Relaxed surfaces of Sr2Pt5Cu5 (Cmmm)

Miller indices refer to the conventional cell with roughly a = 5.3 Å, b = 9.3 Å, c = 8.4 Å. A slab's termination, or an adsorbate's site, needn't be the most stable one. Unless it was free, the lattice is the bulk crystal's, which may come from another functional.

A (001) slab (5 Cu, 5 Pt and 2 Sr atoms), relaxed in RPBE with the first 6 atoms held:
12
Lattice="5.3827 0 0 2.6913 4.7274 0 0 0 21.9029" pbc="T T F"
Sr 0 0 6.283
Pt 2.691 1.787 6.528
Pt 5.383 2.941 6.528
Pt 2.691 0 8.654
Cu 1.346 2.364 8.654
Cu 4.037 2.364 8.654
Sr 0 0 10.734
Pt 2.691 1.585 10.845
Pt 5.383 3.142 10.845
Cu 2.691 0 12.888
Cu 1.346 2.364 12.897
Cu 4.037 2.364 12.897

A (001) slab (5 Cu, 5 Pt and 2 Sr atoms), relaxed in RPBE with the first 6 atoms held:
12
Lattice="5.3827 0 0 2.6913 4.7274 0 0 0 21.9029" pbc="T T F"
Cu 2.691 0 6.511
Cu 1.346 2.364 6.488
Cu 4.037 2.364 6.488
Pt 2.691 1.6 8.545
Pt 5.383 3.127 8.545
Sr 0 0 8.654
Cu 1.346 2.364 10.681
Cu 4.037 2.364 10.681
Pt 2.691 0 10.809
Pt 2.691 1.85 12.843
Pt 5.383 2.877 12.843
Sr 0 0 13.132

A (001) slab with O added as an adsorbate (15 Cu, 1 O, 15 Pt and 6 Sr atoms), relaxed in RPBE with the first 18 atoms held:
37
Lattice="8.074 4.7274 0 -8.074 4.7274 0 0 0 21.9029" pbc="T T F"
Sr 0 0 6.283
Sr -2.691 4.727 6.283
Sr 2.691 4.727 6.283
Pt -2.691 1.787 6.528
Pt 2.691 1.787 6.528
Pt 0 2.941 6.528
Pt 0 6.514 6.528
Pt -2.691 7.668 6.528
Pt 2.691 7.668 6.528
Cu -4.037 2.364 8.654
Cu -1.346 2.364 8.654
Cu 1.346 2.364 8.654
Cu 4.037 2.364 8.654
Pt -5.383 4.727 8.654
Pt 0 4.727 8.654
Pt 5.383 4.727 8.654
Cu -1.346 7.091 8.654
Cu 1.346 7.091 8.654
Pt 0 3.116 10.789
Sr -2.689 4.711 10.766
Sr 2.689 4.711 10.766
Pt -2.681 7.867 10.821
Pt 2.681 7.867 10.821
Sr 0 9.443 10.761
Pt -5.398 6.291 10.869
Pt 0 6.281 10.865
Pt 5.398 6.291 10.869
Cu -5.375 4.701 12.892
Cu 5.375 4.701 12.892
Cu -4.014 7.087 12.88
Cu -1.357 7.109 12.895
Cu 1.357 7.109 12.895
Cu 4.014 7.087 12.88
Cu -1.418 2.347 12.97
Cu 1.418 2.347 12.97
Cu 0 4.828 12.981
O 0 3.174 13.92

A (001) slab with O added as an adsorbate (15 Cu, 1 O, 15 Pt and 6 Sr atoms), relaxed in RPBE with the first 18 atoms held:
37
Lattice="8.074 4.7274 0 -8.074 4.7274 0 0 0 21.9029" pbc="T T F"
Cu -4.037 2.364 6.488
Cu -1.346 2.364 6.488
Cu 1.346 2.364 6.488
Cu 4.037 2.364 6.488
Cu -5.383 4.727 6.511
Cu 0 4.727 6.511
Cu 5.383 4.727 6.511
Cu -1.346 7.091 6.488
Cu 1.346 7.091 6.488
Pt -2.691 1.6 8.545
Pt 2.691 1.6 8.545
Pt 0 3.127 8.545
Pt 0 6.328 8.545
Pt -2.691 7.854 8.545
Pt 2.691 7.854 8.545
Sr 0 0 8.654
Sr -2.691 4.727 8.654
Sr 2.691 4.727 8.654
Cu -1.282 2.338 10.68
Cu -4.037 2.364 10.706
Cu 1.341 2.367 10.661
Cu 4.037 2.364 10.672
Pt 0 4.727 10.736
Cu -1.341 7.087 10.661
Cu 1.282 7.116 10.68
Pt -5.439 4.723 10.833
Pt 5.439 4.731 10.833
Pt -2.531 1.902 12.825
Pt 2.661 2.019 12.828
Pt 0.082 3.078 12.842
Pt -0.082 6.377 12.842
Pt -2.661 7.436 12.828
Pt 2.531 7.553 12.825
Sr 0 0 12.961
Sr -3.078 4.63 13.667
Sr 3.078 4.824 13.667
O -4.037 2.364 14.265
